Relaxed point defects in Ru5Rh (Cm)

Each is one defect in a periodic cell, named by the atoms that it adds and removes. Nearby atoms may have rearranged, and its site needn't be the most stable one. Unless it was free, the lattice is the bulk crystal's, which may come from another functional.

One interstitial H atom (HRh6Ru30), relaxed in r2SCAN with the lattice free:
37
Lattice="0 -8.1217 0 -3.3868 12.1825 -6.1789 9.7527 -16.2434 0.0133" pbc="T T T"
H -1.712 6.765 -5.305
Rh 4.852 -10.834 -4.454
Rh 4.852 -8.123 -4.454
Rh 4.856 -5.418 -4.455
Rh -0.014 1.357 -4.46
Rh -0.014 4.051 -4.46
Rh 0.018 -1.357 -4.445
Ru 7.468 -13.539 -4.103
Ru 7.456 -10.857 -4.075
Ru 7.456 -8.1 -4.075
Ru 2.596 -6.771 -4.111
Ru 2.596 -4.065 -4.111
Ru 2.601 -1.357 -4.111
Ru 5.99 -14.89 -2.366
Ru 5.99 -12.189 -2.366
Ru 5.994 -9.479 -2.364
Ru 1.116 -5.418 -2.386
Ru 1.12 -2.709 -2.376
Ru 1.12 -0.005 -2.376
Ru 3.739 -10.83 -2.056
Ru 3.739 -8.127 -2.056
Ru 3.736 -5.418 -2.06
Ru 8.613 -17.6 -2.036
Ru 8.61 -14.893 -2.048
Ru 8.61 -12.186 -2.048
Ru 7.106 -13.539 -0.354
Ru 2.236 -9.479 -0.362
Ru 2.247 -6.794 -0.384
Ru 2.247 -4.042 -0.384
Ru 7.109 -18.953 -0.35
Ru 7.109 -16.248 -0.35
Ru 9.718 -21.661 -0.014
Ru 4.883 -14.897 -0.004
Ru 4.883 -12.182 -0.004
Ru 4.879 -9.479 -0.004
Ru -0.005 -2.704 -0.011
Ru -0.005 -0.009 -0.011

Cu in place of one Ru atom (CuRh10Ru49), relaxed in r2SCAN:
60
Lattice="-9.743 0 -0.004 -3.3776 6.7565 -6.1633 -6.7552 0 -12.3267" pbc="T T T"
Rh -11.646 5.412 -16.78
Ru -9.035 5.409 -16.419
Ru -15.384 2.705 -14.686
Ru -10.496 4.057 -14.699
Ru -15.397 5.419 -14.688
Ru -12.749 2.689 -14.362
Ru -7.897 4.053 -14.37
Ru -12.762 5.407 -14.363
Ru -14.27 1.352 -12.68
Ru -9.401 2.706 -12.669
Ru -14.262 4.056 -12.682
Ru -9.39 5.409 -12.682
Ru -6.766 0.002 -12.316
Ru -11.627 1.355 -12.338
Ru -16.494 2.705 -12.335
Ru -11.636 4.072 -12.343
Ru -16.498 5.404 -12.332
Rh -13.144 0.002 -10.599
Rh -8.268 1.35 -10.616
Rh -13.129 2.703 -10.613
Rh -8.264 4.053 -10.607
Rh -13.141 5.406 -10.607
Cu -10.524 0.002 -10.265
Ru -5.658 1.352 -10.255
Ru -10.53 2.709 -10.259
Ru -5.657 4.055 -10.26
Ru -10.528 5.379 -10.262
Ru -7.135 0.002 -8.526
Ru -12.019 1.343 -8.525
Ru -7.118 2.704 -8.536
Ru -12.006 4.057 -8.523
Ru -7.125 5.412 -8.533
Ru -4.507 0.002 -8.217
Ru -9.384 1.354 -8.2
Ru -4.52 2.708 -8.207
Ru -9.372 4.072 -8.199
Ru -4.514 5.406 -8.205
Ru -10.885 0.002 -6.518
Ru -6.012 1.353 -6.519
Ru -10.884 2.705 -6.519
Ru -6.023 4.055 -6.506
Ru -10.892 5.409 -6.517
Ru -8.239 0.003 -6.166
Ru -13.12 1.357 -6.169
Ru -8.258 2.689 -6.18
Ru -13.117 4.056 -6.172
Ru -8.249 5.406 -6.174
Rh -4.886 0.002 -4.451
Rh -9.763 1.356 -4.443
Rh -4.886 2.708 -4.443
Rh -9.752 4.058 -4.449
Ru -2.277 0.002 -4.099
Ru -7.151 1.382 -4.098
Ru -2.28 2.705 -4.097
Ru -7.152 4.052 -4.095
Ru -8.619 0.002 -2.373
Ru -3.748 1.349 -2.37
Ru -6.014 0.002 -2.039
Ru -1.137 1.355 -2.042
Ru -2.615 0.002 -0.357

Cu in place of one Rh atom (CuRh9Ru50), relaxed in r2SCAN:
60
Lattice="-9.743 0 -0.004 -3.3776 6.7565 -6.1633 -6.7552 0 -12.3267" pbc="T T T"
Rh -11.642 5.408 -16.774
Ru -9.031 5.409 -16.41
Ru -15.373 2.697 -14.687
Ru -10.506 4.055 -14.694
Ru -15.382 5.404 -14.7
Ru -12.763 2.705 -14.371
Ru -7.886 4.056 -14.376
Ru -12.762 5.408 -14.372
Ru -14.261 1.351 -12.681
Ru -9.389 2.707 -12.681
Ru -14.273 4.063 -12.687
Ru -9.393 5.407 -12.68
Ru -11.618 1.346 -12.326
Ru -6.761 2.703 -12.322
Ru -11.623 4.059 -12.333
Ru -6.758 5.41 -12.325
Cu -13.135 0.002 -10.611
Rh -8.264 1.353 -10.611
Rh -13.135 2.707 -10.609
Rh -8.267 4.055 -10.606
Rh -13.139 5.409 -10.608
Ru -10.517 0.002 -10.271
Ru -10.538 2.706 -10.261
Ru -5.654 4.058 -10.262
Ru -10.524 5.409 -10.264
Ru -5.654 1.352 -10.247
Ru -7.118 0.002 -8.54
Ru -12.005 1.357 -8.537
Ru -7.129 2.706 -8.531
Ru -11.995 4.064 -8.523
Ru -7.131 5.405 -8.526
Ru -4.526 0.002 -8.22
Ru -9.385 1.353 -8.209
Ru -4.508 2.705 -8.212
Ru -9.386 4.056 -8.207
Ru -4.518 5.411 -8.201
Ru -10.883 0.002 -6.524
Ru -6.016 1.354 -6.517
Ru -10.895 2.698 -6.523
Ru -6.011 4.054 -6.517
Ru -10.883 5.411 -6.518
Ru -8.247 0.002 -6.172
Ru -3.381 1.352 -6.161
Ru -8.245 2.702 -6.17
Ru -3.383 4.058 -6.159
Ru -8.24 5.415 -6.162
Rh -4.891 0.002 -4.442
Rh -9.761 1.352 -4.445
Rh -4.89 2.707 -4.443
Rh -9.758 4.054 -4.446
Ru -2.293 0.002 -4.092
Ru -7.147 1.351 -4.101
Ru -2.277 2.703 -4.099
Ru -7.161 4.055 -4.097
Ru -8.63 0.002 -2.363
Ru -3.754 1.356 -2.363
Ru -6.012 0.002 -2.042
Ru -1.14 1.35 -2.038
Ru -2.648 0.002 -0.34
Ru -9.736 0.002 -0.006

Zn in place of one Ru atom (Rh10Ru49Zn), relaxed in r2SCAN:
60
Lattice="-9.743 0 -0.004 -3.3776 6.7565 -6.1633 -6.7552 0 -12.3267" pbc="T T T"
Rh -11.647 5.403 -16.78
Ru -9.038 5.405 -16.419
Ru -15.39 2.702 -14.688
Ru -10.499 4.056 -14.7
Ru -15.409 5.409 -14.68
Ru -12.756 2.69 -14.366
Ru -7.904 4.048 -14.374
Ru -12.758 5.402 -14.35
Ru -14.277 1.352 -12.681
Ru -9.404 2.701 -12.672
Ru -14.266 4.055 -12.682
Ru -9.393 5.407 -12.684
Ru -6.772 0 -12.315
Ru -11.637 1.364 -12.348
Ru -16.499 2.705 -12.339
Ru -11.637 4.064 -12.343
Ru -6.76 5.404 -12.323
Rh -13.15 0 -10.605
Rh -8.27 1.353 -10.617
Rh -13.133 2.7 -10.612
Rh -8.269 4.05 -10.609
Rh -13.144 5.404 -10.61
Zn -10.52 0 -10.27
Ru -5.661 1.352 -10.256
Ru -10.536 2.723 -10.267
Ru -5.662 4.05 -10.261
Ru -10.531 5.38 -10.26
Ru -7.136 0 -8.529
Ru -12.031 1.348 -8.516
Ru -7.122 2.701 -8.537
Ru -12.013 4.054 -8.525
Ru -7.129 5.407 -8.537
Ru -4.507 0 -8.22
Ru -9.381 1.354 -8.186
Ru -4.526 2.708 -8.21
Ru -9.378 4.066 -8.203
Ru -4.516 5.402 -8.21
Ru -10.891 0 -6.52
Ru -6.015 1.35 -6.52
Ru -10.888 2.702 -6.518
Ru -6.026 4.055 -6.508
Ru -10.899 5.405 -6.517
Ru -8.245 0 -6.172
Ru -3.383 1.353 -6.16
Ru -8.26 2.693 -6.18
Ru -13.122 4.051 -6.176
Ru -8.259 5.393 -6.185
Rh -4.891 0 -4.452
Rh -9.766 1.352 -4.447
Rh -4.891 2.706 -4.445
Rh -9.755 4.057 -4.449
Ru -2.282 0 -4.103
Ru -7.154 1.376 -4.096
Ru -2.284 2.706 -4.097
Ru -7.158 4.034 -4.104
Ru -8.623 0 -2.373
Ru -3.752 1.349 -2.373
Ru -6.02 0 -2.038
Ru -1.138 1.354 -2.046
Ru -2.612 0 -0.374

Zn in place of one Rh atom (Rh9Ru50Zn), relaxed in r2SCAN:
60
Lattice="-9.743 0 -0.004 -3.3776 6.7565 -6.1633 -6.7552 0 -12.3267" pbc="T T T"
Rh -11.642 5.407 -16.775
Ru -9.042 5.397 -16.406
Ru -15.375 2.701 -14.689
Ru -10.508 4.052 -14.691
Ru -15.378 5.394 -14.693
Ru -12.764 2.703 -14.372
Ru -7.888 4.06 -14.378
Ru -12.761 5.405 -14.372
Ru -14.268 1.353 -12.694
Ru -9.383 2.709 -12.68
Ru -14.272 4.062 -12.683
Ru -9.396 5.405 -12.676
Ru -11.609 1.354 -12.338
Ru -6.762 2.702 -12.322
Ru -11.619 4.059 -12.332
Ru -6.759 5.408 -12.324
Zn -13.137 0.003 -10.612
Rh -8.264 1.354 -10.612
Rh -13.132 2.714 -10.608
Rh -8.267 4.055 -10.606
Rh -13.14 5.415 -10.61
Ru -10.502 0.002 -10.265
Ru -10.537 2.705 -10.263
Ru -5.652 4.057 -10.26
Ru -10.525 5.409 -10.263
Ru -5.665 1.364 -10.243
Ru -7.114 0.002 -8.543
Ru -12 1.367 -8.529
Ru -7.13 2.709 -8.527
Ru -11.998 4.06 -8.526
Ru -7.129 5.405 -8.531
Ru -4.532 0.002 -8.206
Ru -9.383 1.356 -8.209
Ru -4.51 2.702 -8.214
Ru -9.387 4.058 -8.209
Ru -4.518 5.413 -8.201
Ru -10.881 0.002 -6.526
Ru -6.018 1.356 -6.512
Ru -10.894 2.699 -6.52
Ru -6.006 4.052 -6.517
Ru -10.89 5.408 -6.53
Ru -8.246 0.002 -6.174
Ru -3.381 1.353 -6.16
Ru -8.242 2.702 -6.168
Ru -3.385 4.059 -6.159
Ru -8.232 5.407 -6.174
Rh -4.892 0.002 -4.442
Rh -9.762 1.346 -4.446
Rh -4.889 2.707 -4.442
Rh -9.755 4.048 -4.444
Ru -2.296 0.002 -4.091
Ru -7.148 1.351 -4.1
Ru -2.275 2.704 -4.097
Ru -7.16 4.057 -4.1
Ru -8.631 0.002 -2.362
Ru -3.751 1.356 -2.367
Ru -6.011 0.002 -2.043
Ru -1.141 1.348 -2.038
Ru -2.653 0.002 -0.337
Ru -9.737 0.002 -0.006

In in place of one Ru atom (InRh10Ru49), relaxed in r2SCAN:
60
Lattice="-9.743 0 -0.004 -3.3776 6.7565 -6.1633 -6.7552 0 -12.3267" pbc="T T T"
Rh -11.609 5.376 -16.782
Ru -9.035 5.398 -16.416
Ru -15.395 2.7 -14.691
Ru -10.496 4.055 -14.697
Ru -15.434 5.379 -14.647
Ru -12.762 2.698 -14.377
Ru -7.911 4.041 -14.371
Ru -12.741 5.385 -14.316
Ru -14.282 1.357 -12.683
Ru -9.4 2.695 -12.674
Ru -14.269 4.055 -12.674
Ru -9.393 5.407 -12.681
Ru -11.656 1.386 -12.38
Ru -6.767 0 -12.32
Ru -16.498 2.711 -12.346
Ru -11.632 4.052 -12.336
Ru -6.764 5.407 -12.308
Rh -13.193 0 -10.617
Rh -8.232 1.381 -10.619
Rh -13.134 2.696 -10.606
Rh -8.265 4.055 -10.613
Rh -13.142 5.405 -10.613
In -10.518 0 -10.27
Ru -5.657 1.358 -10.253
Ru -10.535 2.766 -10.272
Ru -5.66 4.046 -10.26
Ru -10.53 5.39 -10.257
Ru -7.132 0 -8.53
Ru -12.056 1.378 -8.484
Ru -7.119 2.702 -8.534
Ru -12.018 4.056 -8.528
Ru -7.127 5.403 -8.543
Ru -4.511 0 -8.215
Ru -9.363 1.371 -8.152
Ru -4.533 2.716 -8.208
Ru -9.384 4.059 -8.214
Ru -4.51 5.398 -8.219
Ru -10.895 0 -6.519
Ru -6.016 1.35 -6.518
Ru -10.891 2.702 -6.511
Ru -6.022 4.062 -6.51
Ru -10.904 5.4 -6.519
Ru -8.246 0 -6.177
Ru -8.254 2.705 -6.172
Ru -13.12 4.045 -6.182
Ru -8.278 5.371 -6.217
Ru -3.386 1.349 -6.145
Rh -9.765 1.351 -4.45
Rh -4.894 0 -4.448
Rh -4.888 2.701 -4.449
Rh -9.756 4.06 -4.443
Ru -2.282 0 -4.106
Ru -7.153 1.367 -4.094
Ru -2.282 2.711 -4.096
Ru -7.158 3.99 -4.108
Ru -8.624 0 -2.375
Ru -3.749 1.354 -2.38
Ru -1.132 1.358 -2.056
Ru -6.021 0 -2.037
Ru -2.597 0 -0.421

In in place of one Rh atom (InRh9Ru50), relaxed in r2SCAN:
60
Lattice="-9.743 0 -0.004 -3.3776 6.7565 -6.1633 -6.7552 0 -12.3267" pbc="T T T"
Rh -11.649 5.399 -16.78
Ru -9.089 5.362 -16.405
Ru -15.384 2.708 -14.697
Ru -10.518 4.043 -14.684
Ru -15.365 5.373 -14.664
Ru -12.767 2.698 -14.38
Ru -7.898 4.067 -14.381
Ru -12.761 5.398 -14.373
Ru -14.289 1.368 -12.73
Ru -9.378 2.714 -12.685
Ru -14.273 4.054 -12.677
Ru -9.407 5.399 -12.666
Ru -11.589 1.382 -12.375
Ru -6.77 2.699 -12.323
Ru -11.616 4.057 -12.33
Ru -6.766 5.403 -12.321
In -13.144 0 -10.614
Rh -8.271 1.358 -10.616
Rh -13.134 2.747 -10.609
Rh -8.271 4.051 -10.607
Rh -13.145 5.419 -10.613
Ru -10.458 0 -10.251
Ru -10.54 2.696 -10.271
Ru -5.658 4.055 -10.254
Ru -10.53 5.407 -10.263
Ru -5.711 1.394 -10.242
Ru -7.124 0 -8.542
Ru -11.987 1.383 -8.501
Ru -7.14 2.714 -8.521
Ru -12.007 4.049 -8.533
Ru -7.126 5.404 -8.547
Ru -4.554 0 -8.152
Ru -9.383 1.358 -8.21
Ru -4.52 2.69 -8.218
Ru -9.389 4.058 -8.216
Ru -4.522 5.411 -8.205
Ru -10.911 5.388 -6.566
Ru -10.885 0 -6.525
Ru -6.03 1.358 -6.503
Ru -10.895 2.702 -6.513
Ru -6.001 4.043 -6.521
Ru -8.252 0 -6.173
Ru -3.388 1.354 -6.158
Ru -8.239 2.699 -6.167
Ru -3.392 4.057 -6.159
Ru -8.211 5.374 -6.212
Rh -4.896 0 -4.442
Rh -9.767 1.337 -4.45
Rh -4.894 2.705 -4.444
Rh -9.757 4.009 -4.446
Ru -2.299 0 -4.095
Ru -7.153 1.349 -4.1
Ru -2.28 2.702 -4.091
Ru -7.162 4.06 -4.108
Ru -8.635 0 -2.364
Ru -3.749 1.353 -2.383
Ru -6.009 0 -2.046
Ru -1.144 1.345 -2.042
Ru -2.653 0 -0.341
Ru 0 0 0

Ag in place of one Ru atom (AgRh10Ru49), relaxed in r2SCAN:
60
Lattice="-9.743 0 -0.004 -3.3776 6.7565 -6.1633 -6.7552 0 -12.3267" pbc="T T T"
Rh -11.612 5.386 -16.783
Ru -9.036 5.401 -16.419
Ru -15.392 2.701 -14.688
Ru -10.497 4.054 -14.698
Ru -15.423 5.389 -14.66
Ru -12.757 2.69 -14.371
Ru -7.907 4.045 -14.368
Ru -12.753 5.386 -14.338
Ru -14.279 1.353 -12.683
Ru -9.403 2.697 -12.669
Ru -14.269 4.053 -12.677
Ru -9.395 5.406 -12.682
Ru -11.648 1.368 -12.37
Ru -6.767 0 -12.322
Ru -16.497 2.707 -12.341
Ru -11.637 4.062 -12.341
Ru -6.762 5.403 -12.319
Rh -13.191 0 -10.61
Rh -8.235 1.371 -10.62
Rh -13.132 2.696 -10.609
Rh -8.265 4.055 -10.611
Rh -13.145 5.403 -10.611
Ag -10.527 0 -10.268
Ru -5.659 1.356 -10.256
Ru -10.532 2.744 -10.259
Ru -5.659 4.049 -10.261
Ru -10.532 5.38 -10.263
Ru -7.139 0 -8.529
Ru -12.045 1.367 -8.496
Ru -7.119 2.703 -8.535
Ru -12.015 4.056 -8.524
Ru -7.126 5.406 -8.541
Ru -4.514 0 -8.213
Ru -9.376 1.37 -8.175
Ru -4.53 2.712 -8.205
Ru -9.379 4.066 -8.208
Ru -4.514 5.4 -8.214
Ru -10.892 0 -6.521
Ru -6.017 1.351 -6.518
Ru -10.891 2.703 -6.514
Ru -6.025 4.059 -6.506
Ru -10.901 5.404 -6.52
Ru -8.244 0 -6.17
Ru -3.385 1.353 -6.156
Ru -8.259 2.695 -6.177
Ru -13.119 4.05 -6.177
Ru -8.271 5.388 -6.207
Rh -4.892 0 -4.451
Rh -9.767 1.353 -4.447
Rh -4.887 2.702 -4.447
Rh -9.754 4.06 -4.446
Ru -2.28 0 -4.103
Ru -7.154 1.376 -4.1
Ru -2.282 2.707 -4.098
Ru -7.155 4.012 -4.096
Ru -8.623 0 -2.377
Ru -3.749 1.35 -2.378
Ru -1.137 1.356 -2.051
Ru -6.019 0 -2.041
Ru -2.606 0 -0.401

Ag in place of one Rh atom (AgRh9Ru50), relaxed in r2SCAN:
60
Lattice="-9.743 0 -0.004 -3.3776 6.7565 -6.1633 -6.7552 0 -12.3267" pbc="T T T"
Rh -11.648 5.401 -16.777
Ru -9.075 5.379 -16.409
Ru -15.379 2.702 -14.692
Ru -10.515 4.048 -14.69
Ru -15.372 5.391 -14.674
Ru -12.765 2.702 -14.377
Ru -7.892 4.062 -14.381
Ru -12.763 5.403 -14.374
Ru -14.278 1.367 -12.711
Ru -9.386 2.711 -12.686
Ru -14.275 4.057 -12.683
Ru -9.402 5.4 -12.673
Ru -11.599 1.371 -12.36
Ru -6.769 2.702 -12.323
Ru -11.622 4.056 -12.332
Ru -6.765 5.406 -12.322
Ag -13.14 0 -10.612
Rh -8.271 1.356 -10.614
Rh -13.14 2.736 -10.614
Rh -8.273 4.051 -10.607
Rh -13.143 5.409 -10.611
Ru -10.473 0 -10.261
Ru -10.544 2.697 -10.267
Ru -5.66 4.055 -10.259
Ru -10.528 5.408 -10.265
Ru -5.697 1.377 -10.246
Ru -7.127 0 -8.539
Ru -11.995 1.366 -8.51
Ru -7.138 2.709 -8.526
Ru -12.001 4.055 -8.529
Ru -7.131 5.403 -8.538
Ru -4.548 0 -8.171
Ru -9.386 1.354 -8.21
Ru -4.515 2.694 -8.217
Ru -9.387 4.054 -8.213
Ru -4.521 5.409 -8.205
Ru -10.886 0 -6.524
Ru -6.025 1.356 -6.51
Ru -10.898 2.7 -6.52
Ru -6.008 4.046 -6.523
Ru -10.901 5.389 -6.548
Ru -8.251 0 -6.169
Ru -3.388 1.351 -6.159
Ru -8.245 2.701 -6.169
Ru -3.391 4.055 -6.16
Ru -8.221 5.385 -6.196
Rh -9.763 4.021 -4.45
Rh -4.896 0 -4.442
Rh -9.766 1.347 -4.448
Rh -4.895 2.705 -4.444
Ru -2.294 0 -4.094
Ru -7.15 1.349 -4.102
Ru -2.283 2.701 -4.096
Ru -7.166 4.059 -4.103
Ru -8.635 0 -2.365
Ru -3.753 1.354 -2.375
Ru -6.012 0 -2.044
Ru -1.143 1.348 -2.042
Ru -2.647 0 -0.345
Ru -9.738 0 -0.005

Mg in place of one Ru atom (MgRh10Ru49), relaxed in r2SCAN:
60
Lattice="-9.743 0 -0.004 -3.3776 6.7565 -6.1633 -6.7552 0 -12.3267" pbc="T T T"
Rh -11.638 5.392 -16.78
Ru -9.036 5.402 -16.417
Ru -15.393 2.702 -14.689
Ru -10.499 4.056 -14.699
Ru -15.418 5.397 -14.665
Ru -12.76 2.695 -14.374
Ru -7.909 4.045 -14.373
Ru -12.751 5.395 -14.335
Ru -14.279 1.353 -12.68
Ru -9.405 2.693 -12.668
Ru -14.266 4.054 -12.679
Ru -9.393 5.408 -12.683
Ru -11.646 1.372 -12.362
Ru -6.775 0 -12.313
Ru -16.499 2.708 -12.342
Ru -11.634 4.055 -12.338
Ru -6.762 5.405 -12.316
Rh -13.157 0 -10.609
Rh -8.261 1.365 -10.616
Rh -13.129 2.694 -10.609
Rh -8.268 4.051 -10.611
Rh -13.142 5.404 -10.612
Mg -10.51 0 -10.273
Ru -5.658 1.354 -10.253
Ru -10.535 2.743 -10.27
Ru -5.66 4.048 -10.261
Ru -10.531 5.388 -10.258
Ru -7.14 0 -8.532
Ru -12.041 1.36 -8.502
Ru -7.121 2.701 -8.536
Ru -12.016 4.055 -8.526
Ru -7.13 5.405 -8.539
Ru -4.504 0 -8.221
Ru -9.373 1.362 -8.172
Ru -4.532 2.712 -8.209
Ru -9.383 4.062 -8.21
Ru -4.513 5.4 -8.214
Ru -10.891 0 -6.527
Ru -6.015 1.349 -6.52
Ru -10.888 2.702 -6.515
Ru -6.027 4.064 -6.504
Ru -10.902 5.403 -6.516
Ru -8.247 0 -6.177
Ru -3.384 1.351 -6.153
Ru -8.256 2.701 -6.175
Ru -13.122 4.049 -6.179
Ru -8.269 5.385 -6.199
Rh -4.891 0 -4.45
Rh -9.765 1.352 -4.448
Rh -4.891 2.705 -4.447
Rh -9.751 4.062 -4.446
Ru -2.281 0 -4.106
Ru -7.153 1.368 -4.094
Ru -2.283 2.709 -4.098
Ru -7.157 4.014 -4.107
Ru -8.625 0 -2.372
Ru -3.752 1.351 -2.376
Ru -1.135 1.357 -2.051
Ru -6.021 0 -2.038
Ru -2.605 0 -0.396

Mg in place of one Rh atom (MgRh9Ru50), relaxed in r2SCAN:
60
Lattice="-9.743 0 -0.004 -3.3776 6.7565 -6.1633 -6.7552 0 -12.3267" pbc="T T T"
Rh -11.648 5.402 -16.778
Ru -9.065 5.379 -16.406
Ru -15.383 2.705 -14.696
Ru -10.516 4.046 -14.686
Ru -15.375 5.386 -14.683
Ru -12.769 2.7 -14.376
Ru -7.892 4.067 -14.386
Ru -12.764 5.4 -14.373
Ru -14.278 1.359 -12.71
Ru -9.381 2.71 -12.684
Ru -14.273 4.056 -12.677
Ru -9.404 5.4 -12.673
Ru -11.604 1.364 -12.355
Ru -16.49 0 -12.329
Ru -6.768 2.699 -12.323
Ru -11.62 4.056 -12.33
Ru -6.764 5.405 -12.324
Mg -13.144 0 -10.615
Rh -8.27 1.354 -10.615
Rh -13.135 2.719 -10.61
Rh -8.272 4.051 -10.607
Rh -13.144 5.419 -10.612
Ru -10.485 0 -10.261
Ru -10.546 2.693 -10.269
Ru -5.654 4.052 -10.258
Ru -10.531 5.408 -10.263
Ru -5.688 1.378 -10.242
Ru -7.116 0 -8.547
Ru -11.998 1.371 -8.52
Ru -7.138 2.711 -8.523
Ru -12.005 4.052 -8.533
Ru -7.13 5.403 -8.539
Ru -4.544 0 -8.185
Ru -9.386 1.356 -8.21
Ru -4.514 2.689 -8.222
Ru -9.392 4.057 -8.212
Ru -4.522 5.412 -8.204
Ru -10.884 0 -6.526
Ru -6.027 1.356 -6.509
Ru -10.895 2.701 -6.514
Ru -6.004 4.047 -6.521
Ru -10.9 5.398 -6.546
Ru -8.251 0 -6.176
Ru -3.386 1.351 -6.161
Ru -8.242 2.701 -6.167
Ru -3.39 4.058 -6.16
Ru -8.226 5.392 -6.191
Rh -4.897 0 -4.442
Rh -9.767 1.338 -4.448
Rh -4.894 2.705 -4.443
Rh -9.757 4.037 -4.447
Ru -2.301 0 -4.093
Ru -7.153 1.349 -4.1
Ru -2.276 2.705 -4.094
Ru -7.169 4.063 -4.106
Ru -8.635 0 -2.362
Ru -3.752 1.353 -2.376
Ru -6.013 0 -2.039
Ru -1.145 1.345 -2.04
Ru -2.66 0 -0.336

Mn in place of one Ru atom (MnRh10Ru49, net moment 2 μB), relaxed in r2SCAN:
60
Lattice="-9.743 0 -0.004 -3.3776 6.7565 -6.1633 -6.7552 0 -12.3267" pbc="T T T"
Rh -11.652 5.404 -16.777
Ru -9.037 5.404 -16.421
Ru -15.388 2.702 -14.692
Ru -10.507 4.055 -14.697
Ru -15.395 5.409 -14.688
Ru -12.764 2.697 -14.372
Ru -7.903 4.05 -14.373
Ru -12.764 5.407 -14.364
Ru -14.272 1.351 -12.68
Ru -9.402 2.7 -12.673
Ru -14.265 4.055 -12.683
Ru -9.394 5.407 -12.683
Ru -6.769 0 -12.318
Ru -11.632 1.355 -12.337
Ru -16.5 2.704 -12.338
Ru -11.632 4.058 -12.335
Ru -6.76 5.406 -12.325
Rh -13.139 0 -10.607
Rh -8.274 1.352 -10.613
Rh -13.135 2.699 -10.611
Rh -8.27 4.051 -10.609
Rh -13.142 5.405 -10.611
Mn -10.522 0 -10.266
Ru -5.66 1.352 -10.257
Ru -10.534 2.711 -10.266
Ru -5.66 4.051 -10.262
Ru -10.532 5.397 -10.261
Ru -7.137 0 -8.531
Ru -12.017 1.348 -8.525
Ru -7.129 2.702 -8.533
Ru -12.011 4.055 -8.529
Ru -7.132 5.406 -8.533
Ru -4.509 0 -8.217
Ru -9.387 1.35 -8.201
Ru -4.525 2.706 -8.209
Ru -9.386 4.059 -8.209
Ru -4.517 5.403 -8.209
Ru -10.888 0 -6.523
Ru -6.017 1.35 -6.52
Ru -10.887 2.702 -6.52
Ru -6.024 4.057 -6.51
Ru -10.895 5.405 -6.517
Ru -8.249 0 -6.172
Ru -3.383 1.351 -6.161
Ru -8.255 2.698 -6.172
Ru -13.122 4.052 -6.175
Ru -8.255 5.401 -6.173
Rh -4.89 0 -4.448
Rh -9.764 1.352 -4.447
Rh -4.892 2.705 -4.446
Rh -9.758 4.058 -4.448
Ru -2.282 0 -4.101
Ru -7.154 1.36 -4.098
Ru -2.283 2.705 -4.098
Ru -7.157 4.046 -4.103
Ru -8.627 0 -2.369
Ru -3.755 1.35 -2.37
Ru -6.017 0 -2.042
Ru -1.14 1.353 -2.046
Ru -2.627 0 -0.361

Mn in place of one Rh atom (MnRh9Ru50, net moment 1.8 μB), relaxed in r2SCAN:
60
Lattice="-9.743 0 -0.004 -3.3776 6.7565 -6.1633 -6.7552 0 -12.3267" pbc="T T T"
Rh -11.648 5.406 -16.774
Ru -9.03 5.405 -16.421
Ru -15.385 2.703 -14.697
Ru -10.512 4.052 -14.69
Ru -15.386 5.399 -14.702
Ru -12.771 2.701 -14.373
Ru -7.895 4.057 -14.377
Ru -12.766 5.404 -14.374
Ru -14.267 1.345 -12.682
Ru -9.391 2.703 -12.68
Ru -14.267 4.055 -12.68
Ru -9.398 5.404 -12.681
Ru -11.632 1.347 -12.328
Ru -6.759 2.701 -12.328
Ru -11.627 4.055 -12.331
Ru -6.759 5.405 -12.329
Mn -13.141 0 -10.612
Rh -8.27 1.351 -10.611
Rh -13.137 2.699 -10.608
Rh -8.27 4.053 -10.608
Rh -13.143 5.413 -10.611
Ru -10.542 0 -10.263
Ru -5.653 1.351 -10.258
Ru -10.536 2.701 -10.265
Ru -5.657 4.053 -10.261
Ru -10.533 5.405 -10.263
Ru -7.122 0 -8.54
Ru -12.008 1.357 -8.538
Ru -7.135 2.705 -8.527
Ru -12.007 4.053 -8.533
Ru -7.134 5.406 -8.532
Ru -4.518 0 -8.22
Ru -9.389 1.352 -8.211
Ru -4.517 2.699 -8.213
Ru -9.393 4.056 -8.21
Ru -4.521 5.408 -8.205
Ru -10.888 0 -6.522
Ru -6.02 1.353 -6.517
Ru -10.89 2.702 -6.516
Ru -6.014 4.053 -6.517
Ru -10.889 5.411 -6.519
Ru -8.251 0 -6.174
Ru -3.381 1.351 -6.166
Ru -8.249 2.701 -6.167
Ru -3.381 4.056 -6.165
Ru -8.255 5.41 -6.165
Rh -4.895 0 -4.445
Rh -9.766 1.344 -4.448
Rh -4.892 2.704 -4.445
Rh -9.759 4.058 -4.444
Ru -2.292 0 -4.097
Ru -7.156 1.352 -4.1
Ru -2.279 2.704 -4.098
Ru -7.159 4.055 -4.102
Ru -8.63 0 -2.365
Ru -3.756 1.351 -2.368
Ru -6.015 0 -2.043
Ru -1.144 1.349 -2.041
Ru -2.654 0 -0.344
Ru -0.001 0 -0.001
